Relaxed structures: Pm-3m PbTiO3(110) on P21/m In6S7(100)

3 cells of PbTiO3(110) on 1 of In6S7(100), with [001] along [010]; the film is strained by +3.2% and −1.1% in the plane and −0.5% along its normal. The learned potential PET-MAD placed the film on the substrate, for up to three pairs of terminations. DFT then relaxed up to 6 Å on each side of the interface, with the rest of the substrate held and the rest of the film rigid, and the same atoms of each slab alone.

The interface (36 In, 63 O, 21 Pb, 42 S and 21 Ti atoms), relaxed in r2SCAN+rVV10:
183
Lattice="3.8858 0 0 0 17.2124 0 0 0 60.48" pbc="T T F"
In 1.604 8.182 6.883
S 2.642 5.654 7.122
S 2.95 14.439 7.566
In 0.734 5.016 8.61
In 2.924 12.444 8.815
S 2.963 9.79 8.942
S 1.01 0.207 9.32
In 2.95 15.823 9.665
S 3.119 3.475 9.938
S 0.984 12.449 10.38
S 1.001 6.647 10.485
In 1.03 9.939 10.677
In 0.937 1.861 11.253
In 2.936 5.43 11.771
In 2.915 14.412 12.12
S 2.914 0.894 12.576
S 0.971 4.009 13.044
S 2.914 11.964 13.007
In 0.971 8.779 13.167
S 2.914 7.221 13.696
S 0.971 14.934 13.728
In 2.914 2.609 14.454
In 0.971 12.507 14.706
S 0.971 9.977 15.493
S 0.971 1.334 15.673
In 2.914 16.22 15.723
S 2.914 4.317 16.326
In 0.971 6.644 16.276
S 2.914 12.887 16.506
In 2.914 10.357 17.293
In 0.971 3.042 17.545
S 2.914 7.931 18.271
S 0.971 15.643 18.303
In 2.914 14.085 18.832
S 2.914 1.643 18.955
S 0.971 10.9 18.992
S 0.971 4.757 19.422
In 0.971 8.52 19.869
In 0.971 0.131 20.262
In 2.914 3.636 20.67
In 2.914 12.46 21.063
S 2.914 16.223 21.51
S 2.914 10.08 21.941
S 0.971 2.125 21.977
In 0.971 6.895 22.1
S 2.914 5.337 22.629
S 0.971 13.05 22.661
In 2.914 0.725 23.387
In 0.971 10.623 23.639
S 0.971 8.093 24.426
S 0.971 16.663 24.606
In 2.914 14.336 24.657
In 0.971 4.76 25.209
S 2.914 2.433 25.259
S 2.914 11.003 25.44
In 2.914 8.473 26.226
In 0.971 1.159 26.478
S 2.914 6.047 27.204
S 0.971 13.759 27.236
In 2.914 12.201 27.765
S 0.971 9.016 27.925
S 2.914 16.972 27.888
S 0.979 3.035 28.176
In 0.971 6.558 28.823
In 0.982 15.43 29.258
In 2.924 1.95 29.404
In 2.934 10.52 29.978
S 0.977 0.407 30.636
S 2.927 14.565 30.807
S 2.929 8.104 30.925
In 0.983 4.896 31.089
S 2.925 3.329 31.526
S 0.99 11.021 31.531
In 2.939 16.72 32.236
In 0.987 8.537 32.498
S 0.994 6.062 33.325
In 2.942 12.67 33.38
S 1.003 16.969 33.849
O 1.002 13.575 34.304
O 0.995 8.928 34.542
O 1.002 3.115 34.581
Pb 2.951 4.66 35.012
Ti 1.004 1.836 35.737
O 2.934 7.243 35.748
O 2.947 1.376 35.811
Ti 1.035 7.494 35.812
Pb 2.962 10.216 35.793
O 2.947 12.759 36.001
Ti 1.005 13.063 36.029
Pb 2.947 16.179 35.997
O 0.993 5.735 36.967
O 1.004 11.301 37.027
O 1 8.579 37.241
O 1.006 14.41 37.229
O 1.006 17.148 37.167
O 1.004 2.895 37.282
Ti 1.004 4.585 38.369
Pb 2.947 1.911 38.584
O 2.945 4.359 38.582
Pb 2.965 7.394 38.62
O 2.946 10.027 38.552
Ti 1.015 10.215 38.605
O 2.949 15.745 38.613
Ti 1.006 16.026 38.622
Pb 2.95 13.261 38.678
O 1.002 5.889 39.866
O 1.006 11.536 39.927
O 1.006 0.012 40.011
O 1.004 2.905 39.992
O 1.001 8.697 39.967
O 1.006 14.349 39.952
Ti 1.006 1.542 41.341
O 2.949 1.542 41.341
Pb 2.949 4.411 41.341
Ti 1.006 7.279 41.341
O 2.949 7.279 41.341
Pb 2.949 10.148 41.341
Ti 1.006 13.017 41.341
O 2.949 13.017 41.341
Pb 2.949 15.886 41.341
O 1.006 0.108 42.724
O 1.006 2.976 42.724
O 1.006 5.845 42.724
O 1.006 8.714 42.724
O 1.006 11.583 42.724
O 1.006 14.451 42.724
Pb 2.949 1.542 44.107
Ti 1.006 4.411 44.107
O 2.949 4.411 44.107
Pb 2.949 7.279 44.107
Ti 1.006 10.148 44.107
O 2.949 10.148 44.107
Pb 2.949 13.017 44.107
Ti 1.006 15.886 44.107
O 2.949 15.886 44.107
O 1.006 0.108 45.49
O 1.006 2.976 45.49
O 1.006 5.845 45.49
O 1.006 8.714 45.49
O 1.006 11.583 45.49
O 1.006 14.451 45.49
Ti 1.006 1.542 46.872
O 2.949 1.542 46.872
Pb 2.949 4.411 46.872
Ti 1.006 7.279 46.872
O 2.949 7.279 46.872
Pb 2.949 10.148 46.872
Ti 1.006 13.017 46.872
O 2.949 13.017 46.872
Pb 2.949 15.886 46.872
O 1.006 0.108 48.255
O 1.006 2.976 48.255
O 1.006 5.845 48.255
O 1.006 8.714 48.255
O 1.006 11.583 48.255
O 1.006 14.451 48.255
Pb 2.955 1.925 49.487
Pb 2.955 7.663 49.487
Pb 2.955 13.4 49.487
O 2.951 4.368 49.593
O 2.951 10.105 49.593
O 2.951 15.842 49.593
Ti 1.017 4.654 49.74
Ti 1.017 10.391 49.74
Ti 1.017 16.129 49.74
O 1.005 2.975 50.96
O 1.005 8.712 50.96
O 1.005 14.45 50.96
O 1.006 0.036 51.174
O 1.006 5.773 51.174
O 1.006 11.511 51.174
Ti 1.013 1.684 52.198
Ti 1.013 7.421 52.198
Ti 1.013 13.159 52.198
O 2.953 1.628 52.384
O 2.953 7.366 52.384
O 2.953 13.103 52.384
Pb 2.955 3.88 53.155
Pb 2.955 9.618 53.155
Pb 2.955 15.355 53.155
O 1.01 2.788 53.746
O 1.01 8.526 53.746
O 1.01 14.263 53.746

The strained slab of Pm-3m PbTiO3(110) alone (63 O, 21 Pb and 21 Ti atoms), relaxed in r2SCAN+rVV10:
105
Lattice="3.8858 0 0 0 17.2124 0 0 0 33.6" pbc="T T F"
O 1.195 3.143 7.287
O 1.194 8.88 7.287
O 1.195 14.618 7.288
O 3.138 1.252 8.204
O 3.137 6.99 8.204
O 3.138 12.727 8.204
Ti 1.194 1.787 8.331
Ti 1.194 7.524 8.331
Ti 1.194 13.261 8.331
Pb 3.137 4.556 8.354
Pb 3.138 10.294 8.354
Pb 3.138 16.031 8.354
O 1.194 5.487 9.645
O 1.194 11.224 9.645
O 1.194 16.962 9.645
O 1.195 2.688 9.909
O 1.194 8.425 9.909
O 1.194 14.163 9.909
O 3.138 4.139 11.142
Ti 1.192 4.407 11.132
O 3.137 9.876 11.142
Ti 1.194 10.144 11.132
O 3.137 15.614 11.142
Ti 1.195 15.882 11.132
Pb 3.137 1.66 11.211
Pb 3.137 7.398 11.211
Pb 3.138 13.135 11.211
O 1.195 5.654 12.534
O 1.194 11.391 12.534
O 1.195 17.129 12.534
O 1.195 2.766 12.575
O 1.194 8.504 12.575
O 1.194 14.241 12.575
Ti 1.194 1.4 13.936
O 3.137 1.4 13.936
Pb 3.137 4.269 13.936
Ti 1.194 7.138 13.936
O 3.137 7.138 13.936
Pb 3.137 10.007 13.936
Ti 1.194 12.875 13.936
O 3.137 12.875 13.936
Pb 3.137 15.744 13.936
O 1.194 2.835 15.319
O 1.194 5.704 15.319
O 1.194 8.572 15.319
O 1.194 11.441 15.319
O 1.194 14.31 15.319
O 1.194 17.178 15.319
Pb 3.137 1.4 16.702
Ti 1.194 4.269 16.702
O 3.137 4.269 16.702
Pb 3.137 7.138 16.702
Ti 1.194 10.007 16.702
O 3.137 10.007 16.702
Pb 3.137 12.875 16.702
Ti 1.194 15.744 16.702
O 3.137 15.744 16.702
O 1.194 2.835 18.085
O 1.194 5.704 18.085
O 1.194 8.572 18.085
O 1.194 11.441 18.085
O 1.194 14.31 18.085
O 1.194 17.178 18.085
Ti 1.194 1.4 19.467
O 3.137 1.4 19.467
Pb 3.137 4.269 19.467
Ti 1.194 7.138 19.467
O 3.137 7.138 19.467
Pb 3.137 10.007 19.467
Ti 1.194 12.875 19.467
O 3.137 12.875 19.467
Pb 3.137 15.744 19.467
O 1.194 2.835 20.85
O 1.194 5.704 20.85
O 1.194 8.572 20.85
O 1.194 11.441 20.85
O 1.194 14.31 20.85
O 1.194 17.178 20.85
Pb 3.144 1.784 22.082
Pb 3.144 7.521 22.082
Pb 3.144 13.259 22.082
O 3.14 4.226 22.188
O 3.14 9.963 22.188
O 3.14 15.701 22.188
Ti 1.206 4.512 22.335
Ti 1.206 10.25 22.335
Ti 1.206 15.987 22.335
O 1.194 2.833 23.555
O 1.194 8.571 23.555
O 1.194 14.308 23.555
O 1.195 5.632 23.769
O 1.195 11.369 23.769
O 1.195 17.107 23.769
Ti 1.202 1.542 24.794
Ti 1.202 7.28 24.794
Ti 1.202 13.017 24.794
O 3.142 1.487 24.979
O 3.142 7.224 24.979
O 3.142 12.961 24.979
Pb 3.143 3.739 25.75
Pb 3.143 9.476 25.75
Pb 3.143 15.214 25.75
O 1.199 2.647 26.341
O 1.199 8.384 26.341
O 1.199 14.122 26.341

The interface (36 In, 63 O, 21 Pb, 42 S and 21 Ti atoms), relaxed in r2SCAN+rVV10:
183
Lattice="3.8858 0 0 0 17.2124 0 0 0 60.48" pbc="T T F"
S 2.257 5.088 6.832
In 2.748 1.835 7.343
S 2.956 14.369 7.449
In 0.33 5.202 8.304
In 2.922 12.339 8.706
S 2.922 9.79 8.845
S 1.029 0.164 9.211
In 2.953 15.68 9.547
S 3.18 3.328 9.821
S 0.859 6.584 10.309
S 0.981 12.489 10.284
In 0.978 9.935 10.515
In 0.981 1.917 11.167
In 2.839 5.446 11.649
In 2.917 14.372 12.023
S 2.914 0.894 12.449
S 0.971 4.009 12.917
S 2.914 11.964 12.88
In 0.971 8.779 13.039
S 2.914 7.221 13.569
S 0.971 14.934 13.601
In 2.914 2.609 14.327
In 0.971 12.507 14.579
S 0.971 9.977 15.365
S 0.971 1.334 15.546
In 2.914 16.22 15.596
In 0.971 6.644 16.148
S 2.914 4.317 16.198
S 2.914 12.887 16.379
In 2.914 10.357 17.165
In 0.971 3.042 17.418
S 2.914 7.931 18.144
S 0.971 15.643 18.175
In 2.914 14.085 18.705
S 2.914 1.643 18.828
S 0.971 10.9 18.864
S 0.971 4.757 19.295
In 0.971 8.52 19.742
In 0.971 0.131 20.135
In 2.914 3.636 20.543
In 2.914 12.46 20.936
S 2.914 16.223 21.382
S 2.914 10.08 21.813
S 0.971 2.125 21.85
In 0.971 6.895 21.973
S 2.914 5.337 22.502
S 0.971 13.05 22.534
In 2.914 0.725 23.26
In 0.971 10.623 23.512
S 0.971 8.093 24.299
In 2.914 14.336 24.529
S 0.971 16.663 24.479
S 2.914 2.433 25.132
In 0.971 4.76 25.082
S 2.914 11.003 25.312
In 2.914 8.473 26.099
In 0.971 1.159 26.351
S 2.914 6.047 27.077
S 0.971 13.759 27.109
In 2.914 12.201 27.638
S 0.971 9.016 27.797
S 2.914 16.972 27.761
S 0.973 2.931 28.168
In 0.973 6.529 28.689
In 0.821 15.58 29.078
In 2.894 1.812 29.468
In 3.324 10.443 29.685
S 2.659 14.403 30.298
S 0.867 0.472 30.748
S 3.192 8.098 30.915
S 1.378 11.072 31.135
In 1.074 5.189 31.187
S 2.985 3.548 31.479
In 1.259 8.855 32.34
In 1.905 14.104 32.631
In 1.974 1.466 33.001
S 3.864 12.711 33.24
S 1.256 6.404 33.449
O 1.498 15.413 34.213
O 1.275 9.471 34.324
O 1.257 3.315 34.39
Pb 3.259 7.42 35.422
Ti 1.315 4.63 35.499
O 3.247 5.039 35.683
Ti 1.397 16.313 35.733
Pb 3.336 1.894 35.839
Ti 1.292 10.525 35.76
O 3.208 10.951 35.789
O 3.365 16.694 35.778
Pb 3.302 13.395 35.85
O 1.297 6.585 36.92
O 1.392 0.88 36.956
O 1.281 12.361 36.967
O 1.322 3.657 37.136
O 1.293 9.367 37.128
O 1.356 15.125 37.112
Pb 3.278 4.766 38.314
Ti 1.316 7.66 38.392
Ti 1.354 2.026 38.506
O 3.293 2.193 38.452
O 3.252 7.937 38.471
Pb 3.256 10.38 38.494
Ti 1.337 13.454 38.513
O 3.272 13.697 38.525
Pb 3.308 16.219 38.479
O 1.339 0.681 39.819
O 1.319 6.409 39.804
O 1.318 9.337 39.845
O 1.334 12.187 39.847
O 1.327 15.057 39.836
O 1.345 3.523 39.862
Pb 3.276 2.071 41.223
Ti 1.333 4.939 41.223
O 3.276 4.939 41.223
Pb 3.276 7.808 41.223
Ti 1.333 10.677 41.223
O 3.276 10.677 41.223
Pb 3.276 13.546 41.223
Ti 1.333 16.414 41.223
O 3.276 16.414 41.223
O 1.333 0.636 42.605
O 1.333 3.505 42.605
O 1.333 6.374 42.605
O 1.333 9.242 42.605
O 1.333 12.111 42.605
O 1.333 14.98 42.605
Ti 1.333 2.071 43.988
O 3.276 2.071 43.988
Pb 3.276 4.939 43.988
Ti 1.333 7.808 43.988
O 3.276 7.808 43.988
Pb 3.276 10.677 43.988
Ti 1.333 13.546 43.988
O 3.276 13.546 43.988
Pb 3.276 16.414 43.988
O 1.333 0.636 45.371
O 1.333 3.505 45.371
O 1.333 6.374 45.371
O 1.333 9.242 45.371
O 1.333 12.111 45.371
O 1.333 14.98 45.371
Pb 3.276 2.071 46.754
Ti 1.333 4.939 46.754
O 3.276 4.939 46.754
Pb 3.276 7.808 46.754
Ti 1.333 10.677 46.754
O 3.276 10.677 46.754
Pb 3.276 13.546 46.754
Ti 1.333 16.414 46.754
O 3.276 16.414 46.754
O 1.333 0.636 48.137
O 1.333 3.505 48.137
O 1.333 6.374 48.137
O 1.333 9.242 48.137
O 1.333 12.111 48.137
O 1.333 14.98 48.137
Pb 3.282 4.556 49.368
Pb 3.282 10.293 49.368
Pb 3.282 16.031 49.368
O 3.278 2.114 49.474
O 3.278 7.851 49.474
O 3.278 13.589 49.474
Ti 1.344 1.827 49.621
Ti 1.344 7.565 49.621
Ti 1.344 13.302 49.621
O 1.332 3.507 50.841
O 1.332 9.244 50.841
O 1.332 14.982 50.841
O 1.333 0.708 51.055
O 1.333 6.445 51.055
O 1.333 12.183 51.055
Ti 1.34 4.797 52.08
Ti 1.34 10.535 52.08
Ti 1.34 16.272 52.08
O 3.28 4.853 52.265
O 3.28 10.591 52.265
O 3.28 16.328 52.265
Pb 3.282 2.601 53.036
Pb 3.282 8.338 53.036
Pb 3.282 14.076 53.036
O 1.338 3.693 53.627
O 1.338 9.43 53.627
O 1.338 15.168 53.627

The interface (36 In, 63 O, 21 Pb, 42 S and 21 Ti atoms), relaxed in r2SCAN+rVV10:
183
Lattice="3.8858 0 0 0 17.2124 0 0 0 61.44" pbc="T T F"
S 0.864 11.903 6.88
S 2.322 5.773 7.139
In 0.778 9.01 7.189
In 0.373 5.335 8.531
In 2.818 12.104 8.462
S 1.019 0.325 9.449
S 2.854 9.769 9.549
S 3.065 3.527 10.071
S 0.969 12.912 10.248
S 0.85 6.712 10.609
In 2.962 16.423 10.553
In 0.907 10.511 11.104
In 0.986 2.16 11.319
In 2.806 5.522 11.783
In 2.893 14.264 12.188
S 2.914 0.894 12.664
S 0.971 4.009 13.132
S 2.914 11.964 13.095
In 0.971 8.779 13.254
S 2.914 7.221 13.784
S 0.971 14.934 13.816
In 2.914 2.609 14.542
In 0.971 12.507 14.794
S 0.971 9.977 15.58
S 0.971 1.334 15.761
In 2.914 16.22 15.811
S 2.914 4.317 16.413
In 0.971 6.644 16.363
S 2.914 12.887 16.594
In 2.914 10.357 17.38
In 0.971 3.042 17.633
S 2.914 7.931 18.358
S 0.971 15.643 18.39
In 2.914 14.085 18.92
S 2.914 1.643 19.042
S 0.971 10.9 19.079
S 0.971 4.757 19.51
In 0.971 8.52 19.956
In 0.971 0.131 20.35
In 2.914 3.636 20.758
In 2.914 12.46 21.151
S 2.914 16.223 21.597
S 2.914 10.08 22.028
S 0.971 2.125 22.065
In 0.971 6.895 22.188
S 2.914 5.337 22.717
S 0.971 13.05 22.749
In 2.914 0.725 23.475
In 0.971 10.623 23.727
S 0.971 8.093 24.514
In 2.914 14.336 24.744
S 0.971 16.663 24.694
S 2.914 2.433 25.346
In 0.971 4.76 25.296
S 2.914 11.003 25.527
In 2.914 8.473 26.314
In 0.971 1.159 26.566
S 2.914 6.047 27.292
S 0.971 13.759 27.324
In 2.914 12.201 27.853
S 0.971 9.016 28.012
S 2.914 16.972 27.976
S 0.971 2.748 28.619
In 0.971 6.61 28.874
In 0.967 15.501 29.396
In 2.903 10.451 29.904
In 2.913 1.442 29.993
S 2.908 14.182 30.527
In 0.969 4.48 30.596
S 2.908 7.971 30.769
S 0.97 0.153 31.103
S 0.961 11.124 31.477
S 2.912 3.462 31.789
In 0.96 8.764 32.308
In 2.896 14.277 33.02
S 2.9 9.121 33.933
In 2.889 11.676 34.057
S 0.951 15.331 34.289
O 0.947 11.552 35.102
O 0.944 1.253 35.466
O 0.945 6.726 35.498
Pb 2.887 7.991 36.443
Ti 0.944 17.038 36.401
Pb 2.887 2.526 36.515
O 2.887 4.982 36.511
O 2.888 16.567 36.537
Pb 2.885 14.22 36.612
Ti 0.944 5.413 36.661
O 2.888 10.695 36.743
Ti 0.945 10.926 36.828
O 0.944 3.517 37.836
O 0.945 9.227 37.885
O 0.945 14.993 37.864
O 0.945 12.246 38.046
O 0.945 0.722 38.075
O 0.944 6.426 38.155
O 2.887 2.176 39.337
Ti 0.943 2.405 39.319
Pb 2.886 16.924 39.319
Ti 0.943 8.143 39.389
Pb 2.887 11.172 39.448
O 2.888 13.657 39.366
Ti 0.944 13.907 39.372
Pb 2.886 5.383 39.481
O 2.887 7.885 39.461
O 0.944 3.695 40.724
O 0.944 0.809 40.784
O 0.945 6.54 40.806
O 0.944 9.426 40.755
O 0.944 12.268 40.763
O 0.944 15.143 40.76
Pb 2.887 2.3 42.148
Ti 0.944 5.169 42.148
O 2.887 5.169 42.148
Pb 2.887 8.038 42.148
Ti 0.944 10.907 42.148
O 2.887 10.907 42.148
Pb 2.887 13.775 42.148
Ti 0.944 16.644 42.148
O 2.887 16.644 42.148
O 0.944 0.866 43.531
O 0.944 3.735 43.531
O 0.944 6.604 43.531
O 0.944 9.472 43.531
O 0.944 12.341 43.531
O 0.944 15.21 43.531
Ti 0.944 2.3 44.914
O 2.887 2.3 44.914
Pb 2.887 5.169 44.914
Ti 0.944 8.038 44.914
O 2.887 8.038 44.914
Pb 2.887 10.907 44.914
Ti 0.944 13.775 44.914
O 2.887 13.775 44.914
Pb 2.887 16.644 44.914
O 0.944 0.866 46.297
O 0.944 3.735 46.297
O 0.944 6.604 46.297
O 0.944 9.472 46.297
O 0.944 12.341 46.297
O 0.944 15.21 46.297
Pb 2.887 2.3 47.68
Ti 0.944 5.169 47.68
O 2.887 5.169 47.68
Pb 2.887 8.038 47.68
Ti 0.944 10.907 47.68
O 2.887 10.907 47.68
Pb 2.887 13.775 47.68
Ti 0.944 16.644 47.68
O 2.887 16.644 47.68
O 0.944 0.866 49.063
O 0.944 3.735 49.063
O 0.944 6.604 49.063
O 0.944 9.472 49.063
O 0.944 12.341 49.063
O 0.944 15.21 49.063
Pb 2.893 5.553 50.294
Pb 2.893 11.29 50.294
Pb 2.893 17.027 50.294
O 2.889 2.257 50.4
O 2.889 7.995 50.4
O 2.889 13.732 50.4
Ti 0.955 2.543 50.547
Ti 0.955 8.281 50.547
Ti 0.955 14.018 50.547
O 0.943 0.864 51.767
O 0.943 6.602 51.767
O 0.943 12.339 51.767
O 0.944 3.663 51.981
O 0.944 9.401 51.981
O 0.944 15.138 51.981
Ti 0.951 5.311 53.006
Ti 0.951 11.049 53.006
Ti 0.951 16.786 53.006
O 2.892 5.255 53.191
O 2.892 10.993 53.191
O 2.892 16.73 53.191
Pb 2.893 1.77 53.962
Pb 2.893 7.508 53.962
Pb 2.893 13.245 53.962
O 0.949 0.678 54.553
O 0.949 6.416 54.553
O 0.949 12.153 54.553
